Relaxed structures: P4/mbm V3B2(100) on Cm AlGa3N4(010) [wurtzite (11-20)]

7 cells of V3B2(100) on 2 of AlGa3N4(010), with [010] along [001]; the film is strained by −2.2% and −3.9% in the plane and +1.3% along its normal. The learned potential PET-MAD placed the film on the substrate, for up to three pairs of terminations. DFT then relaxed up to 6 Å on each side of the interface, with the rest of the substrate held and the rest of the film rigid, and the same atoms of each slab alone.

The interface (24 Al, 56 B, 72 Ga, 96 N and 84 V atoms), relaxed in r2SCAN+rVV10:
332
Lattice="5.4754 0 0 0.0019 20.5485 0 0 0 43.2" pbc="T T F"
N 0.877 0.645 6.816
N 0.878 10.92 6.816
N 2.756 3.216 6.924
N 0.904 5.853 6.858
N 2.712 8.364 6.872
N 2.757 13.491 6.924
N 0.905 16.127 6.858
N 2.713 18.639 6.872
Ga 1.083 2.449 7.08
Ga 2.538 5.029 7.065
Al 1.093 7.612 7.099
Ga 2.558 10.172 7.068
Ga 1.083 12.723 7.08
Ga 2.539 15.303 7.065
Al 1.094 17.886 7.099
Ga 2.558 20.446 7.068
Ga 5.45 0.002 8.384
N 3.646 0.691 8.425
Al 3.665 2.589 8.417
N 5.436 3.203 8.435
Ga 5.462 5.155 8.385
N 3.65 5.781 8.426
Ga 3.67 7.72 8.396
N 0.036 8.324 8.449
Ga 5.451 10.276 8.384
N 3.647 10.965 8.425
Al 3.666 12.863 8.417
N 5.436 13.478 8.435
Ga 5.463 15.429 8.385
N 3.65 16.055 8.426
Ga 3.671 17.995 8.396
N 0.037 18.598 8.449
Ga 2.737 0.014 10.042
N 0.9 0.633 10.005
Ga 0.919 2.582 10.042
N 2.783 3.173 10.023
Ga 2.731 5.136 10.036
N 0.909 5.814 10.01
Al 0.922 7.716 10.042
N 2.714 8.336 10.018
Ga 2.739 10.288 10.042
N 0.901 10.908 10.005
Ga 0.92 12.856 10.042
N 2.785 13.447 10.023
Ga 2.732 15.41 10.036
N 0.91 16.088 10.01
Al 0.923 17.991 10.042
N 2.715 18.61 10.018
Ga 0 -0.001 11.598
N 3.658 0.689 11.598
Al 3.653 2.587 11.598
N 5.441 3.205 11.598
Ga 0.01 5.158 11.598
N 3.652 5.774 11.598
Ga 3.652 7.718 11.598
N 0.042 8.312 11.598
Ga 0.001 10.273 11.598
N 3.659 10.964 11.598
Al 3.654 12.861 11.598
N 5.442 13.48 11.598
Ga 0.011 15.432 11.598
N 3.653 16.049 11.598
Ga 3.653 17.992 11.598
N 0.042 18.586 11.598
Ga 2.747 0.021 13.179
N 0.914 0.637 13.179
Ga 0.914 2.581 13.179
N 2.779 3.175 13.179
Ga 2.738 5.136 13.179
N 0.921 5.827 13.179
Al 0.916 7.724 13.179
N 2.704 8.342 13.179
Ga 2.748 10.295 13.179
N 0.915 10.912 13.179
Ga 0.915 12.855 13.179
N 2.78 13.449 13.179
Ga 2.739 15.41 13.179
N 0.922 16.101 13.179
Al 0.917 17.998 13.179
N 2.704 18.617 13.179
Ga 0 -0.001 14.76
N 3.658 0.689 14.76
Al 3.653 2.587 14.76
N 5.441 3.205 14.76
Ga 0.01 5.158 14.76
N 3.652 5.774 14.76
Ga 3.652 7.718 14.76
N 0.042 8.312 14.76
Ga 0.001 10.273 14.76
N 3.659 10.964 14.76
Al 3.654 12.861 14.76
N 5.442 13.48 14.76
Ga 0.011 15.432 14.76
N 3.653 16.049 14.76
Ga 3.653 17.992 14.76
N 0.042 18.586 14.76
Ga 2.747 0.021 16.341
N 0.914 0.637 16.341
Ga 0.914 2.581 16.341
N 2.779 3.175 16.341
Ga 2.738 5.136 16.341
N 0.921 5.827 16.341
Al 0.916 7.724 16.341
N 2.704 8.342 16.341
Ga 2.748 10.295 16.341
N 0.915 10.912 16.341
Ga 0.915 12.855 16.341
N 2.78 13.449 16.341
Ga 2.739 15.41 16.341
N 0.922 16.101 16.341
Al 0.917 17.998 16.341
N 2.704 18.617 16.341
Ga 0 -0.001 17.922
N 3.658 0.689 17.922
Al 3.653 2.587 17.922
N 5.441 3.205 17.922
Ga 0.01 5.158 17.922
N 3.652 5.774 17.922
Ga 3.652 7.718 17.922
N 0.042 8.312 17.922
Ga 0.001 10.273 17.922
N 3.659 10.964 17.922
Al 3.654 12.861 17.922
N 5.442 13.48 17.922
Ga 0.011 15.432 17.922
N 3.653 16.049 17.922
Ga 3.653 17.992 17.922
N 0.042 18.586 17.922
Ga 2.739 0.016 19.498
N 0.91 0.64 19.485
Ga 0.915 2.579 19.48
N 2.767 3.192 19.482
Ga 2.72 5.149 19.523
N 0.9 5.83 19.512
Al 0.908 7.731 19.511
N 2.703 8.338 19.499
Ga 2.746 10.294 19.494
N 0.916 10.909 19.493
Ga 0.93 12.855 19.504
N 2.793 13.452 19.502
Ga 2.747 15.411 19.507
N 0.936 16.099 19.476
Al 0.94 17.994 19.502
N 2.731 18.616 19.505
Al 3.651 2.595 21.04
N 5.429 3.218 21.035
Ga 5.444 20.525 21.04
N 3.634 0.698 21.084
Ga 5.444 5.159 21.082
Ga 3.642 7.728 21.089
N 0.024 8.313 21.089
Ga 5.473 10.278 21.076
N 3.663 10.969 21.072
Al 3.697 12.872 21.071
N 0.011 13.484 21.088
Ga 0.028 15.429 21.051
N 3.671 16.042 21.09
Ga 3.71 17.983 21.073
N 0.092 18.585 21.096
N 3.605 5.784 21.167
Ga 2.691 0.008 22.649
N 0.872 0.636 22.572
Ga 0.916 2.566 22.576
N 2.753 3.223 22.581
N 2.655 8.361 22.624
Ga 2.704 10.325 22.616
N 0.903 10.969 22.62
N 0.954 16.113 22.575
N 2.818 18.63 22.649
N 0.828 5.798 22.687
Al 0.867 7.7 22.695
Ga 0.979 12.911 22.707
N 2.863 13.442 22.664
Ga 2.753 15.402 22.677
Al 1.024 18.007 22.695
Ga 2.637 5.149 22.752
Al 3.623 2.661 24.131
N 3.501 0.785 24.24
N 5.456 3.02 24.187
N 0.011 8.354 24.22
Al 3.793 12.813 24.218
Ga 0.049 15.574 24.212
Ga 5.433 0.348 24.254
Ga 5.456 5.002 24.318
Ga 3.571 8.155 24.294
Ga 0.094 10.305 24.271
N 3.614 10.818 24.306
N 0.074 13.552 24.306
N 3.601 16.064 24.307
Ga 3.817 18.107 24.255
N 0.293 18.445 24.384
N 2.937 5.397 24.929
B 2.916 10.048 25.506
B 2.756 0.926 25.562
B 2.841 6.777 25.646
B 2.85 15.772 25.571
B 2.824 4.057 25.69
V 1.114 2.508 25.914
V 1.208 8.47 25.882
V 1.152 17.261 25.943
B 2.805 18.647 25.939
B 2.776 12.936 25.979
V 1.192 14.262 25.988
V 1.196 19.955 26.044
V 1.268 11.49 26.107
V 1.311 5.492 26.239
V 4.176 5.464 26.795
V 3.999 2.576 26.917
V 4.043 8.413 26.85
V 4.079 11.394 26.869
V 4.037 14.272 26.932
V 4.034 20.133 26.902
V 4.018 17.239 26.955
B 0.156 1.084 27.246
B 0.179 9.879 27.234
B 0.183 3.964 27.302
B 0.187 7.008 27.277
B 0.169 12.846 27.327
B 0.157 15.757 27.256
B 0.148 18.659 27.333
V 2.293 1.075 27.803
V 2.307 9.901 27.805
V 2.296 15.759 27.827
V 2.292 3.987 27.875
V 2.304 6.97 27.85
V 2.271 12.842 27.983
V 2.262 18.681 27.962
B 4.4 1.075 28.51
B 4.416 4.018 28.517
B 4.421 6.951 28.494
B 4.417 9.885 28.492
B 4.409 12.83 28.537
B 4.406 15.753 28.54
B 4.399 18.692 28.547
V 0.531 2.533 28.911
V 0.556 5.487 28.917
V 0.544 8.43 28.892
V 0.538 11.343 28.916
V 0.536 14.301 28.934
V 0.531 17.211 28.929
V 0.534 20.166 28.915
V 3.274 2.547 29.75
V 3.288 5.487 29.733
V 3.283 8.421 29.731
V 3.289 11.348 29.752
V 3.279 14.292 29.768
V 3.273 17.219 29.764
V 3.279 20.164 29.762
B 1.68 1.077 30.12
B 1.68 4.01 30.133
B 1.684 6.958 30.126
B 1.687 9.88 30.119
B 1.68 15.755 30.128
B 1.67 12.817 30.159
B 1.669 18.692 30.154
V 5.016 1.081 30.77
V 5.017 4.017 30.765
V 5.02 6.951 30.759
V 5.02 9.881 30.764
V 5.014 12.817 30.778
V 5.016 15.757 30.782
V 5.012 18.693 30.779
B 2.892 1.079 31.417
B 2.893 4.014 31.417
B 2.893 6.95 31.417
B 2.893 9.885 31.417
B 2.893 12.821 31.417
B 2.894 15.756 31.417
B 2.894 18.692 31.417
V 1.29 2.546 31.79
V 1.29 5.481 31.79
V 1.291 8.417 31.79
V 1.291 11.352 31.79
V 1.291 14.288 31.79
V 1.292 17.223 31.79
V 1.292 20.159 31.79
V 4.029 2.546 32.631
V 4.029 5.481 32.631
V 4.029 8.417 32.631
V 4.03 11.352 32.631
V 4.03 14.288 32.631
V 4.03 17.223 32.631
V 4.03 20.159 32.631
B 0.15 1.079 33.018
B 0.15 4.014 33.018
B 0.15 6.95 33.018
B 0.15 9.885 33.018
B 0.151 12.821 33.018
B 0.151 15.756 33.018
B 0.151 18.692 33.018
V 2.29 1.076 33.641
V 2.29 4.011 33.641
V 2.291 6.947 33.641
V 2.291 9.883 33.641
V 2.291 12.818 33.641
V 2.292 15.754 33.641
V 2.292 18.689 33.641
B 4.388 1.077 34.327
B 4.388 4.013 34.327
B 4.389 6.948 34.327
B 4.389 9.884 34.327
B 4.389 12.819 34.327
B 4.389 15.755 34.327
B 4.39 18.69 34.327
V 0.5 2.545 34.69
V 0.5 5.48 34.69
V 0.5 8.415 34.69
V 0.5 11.351 34.69
V 0.501 14.287 34.69
V 0.501 17.222 34.69
V 0.501 20.157 34.69
V 3.251 2.543 35.51
V 3.252 5.479 35.51
V 3.252 8.415 35.51
V 3.252 11.35 35.51
V 3.252 14.286 35.51
V 3.253 17.221 35.51
V 3.253 20.157 35.51
B 1.696 1.077 35.766
B 1.696 4.012 35.766
B 1.696 6.948 35.766
B 1.697 9.883 35.766
B 1.697 12.819 35.766
B 1.697 15.754 35.766
B 1.698 18.69 35.766
V 5.176 1.072 36.483
V 5.176 4.007 36.483
V 5.177 6.943 36.483
V 5.177 9.878 36.483
V 5.177 12.814 36.483
V 5.177 15.749 36.483
V 5.178 18.685 36.483

The strained slab of P4/mbm V3B2(100) alone (56 B and 84 V atoms), relaxed in r2SCAN+rVV10:
140
Lattice="5.4754 0 0 0.0019 20.5485 0 0 0 24" pbc="T T F"
B 2.896 1.062 6.661
B 2.896 3.997 6.662
B 2.896 6.933 6.662
B 2.897 9.868 6.662
B 2.897 12.804 6.662
B 2.897 15.739 6.661
B 2.897 18.674 6.662
V 1.424 2.529 6.914
V 1.424 5.465 6.914
V 1.425 8.4 6.914
V 1.425 11.336 6.914
V 1.425 14.272 6.914
V 1.425 17.207 6.914
V 1.426 20.142 6.914
V 4.124 2.529 7.642
V 4.124 5.465 7.642
V 4.125 8.4 7.642
V 4.125 11.336 7.642
V 4.125 14.271 7.642
V 4.125 17.207 7.642
V 4.126 20.142 7.642
B 0.255 1.062 8.082
B 0.256 3.997 8.082
B 0.256 6.933 8.082
B 0.256 9.868 8.082
B 0.256 12.804 8.082
B 0.257 15.739 8.082
B 0.257 18.674 8.082
V 2.341 1.062 8.758
V 2.342 3.997 8.758
V 2.342 6.933 8.758
V 2.342 9.868 8.758
V 2.343 12.804 8.758
V 2.343 15.739 8.758
V 2.343 18.674 8.758
B 4.478 1.062 9.315
B 4.479 3.997 9.315
B 4.479 6.933 9.315
B 4.479 9.868 9.315
B 4.479 12.804 9.315
B 4.48 15.739 9.315
B 4.48 18.675 9.315
V 0.587 2.529 9.747
V 0.588 5.465 9.747
V 0.588 8.4 9.747
V 0.588 11.336 9.747
V 0.588 14.271 9.747
V 0.589 17.207 9.747
V 0.589 20.142 9.747
V 3.356 2.529 10.573
V 3.356 5.465 10.573
V 3.357 8.4 10.573
V 3.357 11.336 10.573
V 3.357 14.271 10.573
V 3.357 17.207 10.573
V 3.358 20.142 10.573
B 1.736 1.062 10.971
B 1.736 3.997 10.971
B 1.736 6.933 10.971
B 1.736 9.868 10.971
B 1.737 12.804 10.971
B 1.737 15.739 10.971
B 1.737 18.674 10.971
V 5.076 1.062 11.606
V 5.077 3.997 11.606
V 5.077 6.933 11.606
V 5.077 9.868 11.606
V 5.077 12.804 11.606
V 5.078 15.739 11.606
V 5.078 18.674 11.606
B 2.956 1.062 12.248
B 2.957 3.998 12.248
B 2.957 6.933 12.248
B 2.957 9.869 12.248
B 2.958 12.804 12.248
B 2.958 15.74 12.248
B 2.958 18.675 12.248
V 1.354 2.529 12.62
V 1.355 5.465 12.62
V 1.355 8.4 12.62
V 1.355 11.336 12.62
V 1.355 14.271 12.62
V 1.356 17.207 12.62
V 1.356 20.142 12.62
V 4.093 2.529 13.461
V 4.093 5.464 13.461
V 4.093 8.4 13.461
V 4.094 11.335 13.461
V 4.094 14.271 13.461
V 4.094 17.206 13.461
V 4.095 20.142 13.461
B 0.214 1.062 13.848
B 0.214 3.997 13.848
B 0.214 6.933 13.848
B 0.215 9.868 13.848
B 0.215 12.804 13.848
B 0.215 15.739 13.848
B 0.215 18.675 13.848
V 2.354 1.059 14.471
V 2.354 3.995 14.471
V 2.355 6.93 14.471
V 2.355 9.866 14.471
V 2.355 12.801 14.471
V 2.356 15.737 14.471
V 2.356 18.672 14.471
B 4.452 1.06 15.157
B 4.452 3.996 15.157
B 4.453 6.931 15.157
B 4.453 9.867 15.157
B 4.453 12.803 15.157
B 4.454 15.738 15.157
B 4.454 18.674 15.157
V 0.564 2.528 15.52
V 0.564 5.463 15.52
V 0.564 8.399 15.52
V 0.565 11.334 15.52
V 0.565 14.27 15.52
V 0.565 17.205 15.52
V 0.565 20.141 15.52
V 3.315 2.527 16.34
V 3.316 5.462 16.34
V 3.316 8.398 16.34
V 3.316 11.333 16.34
V 3.316 14.269 16.34
V 3.317 17.204 16.34
V 3.317 20.14 16.34
B 1.76 1.06 16.597
B 1.76 3.996 16.597
B 1.761 6.931 16.597
B 1.761 9.867 16.597
B 1.761 12.802 16.597
B 1.761 15.738 16.597
B 1.762 18.673 16.597
V 5.24 1.055 17.313
V 5.24 3.991 17.313
V 5.241 6.926 17.313
V 5.241 9.862 17.313
V 5.241 12.797 17.313
V 5.242 15.733 17.313
V 5.242 18.668 17.313
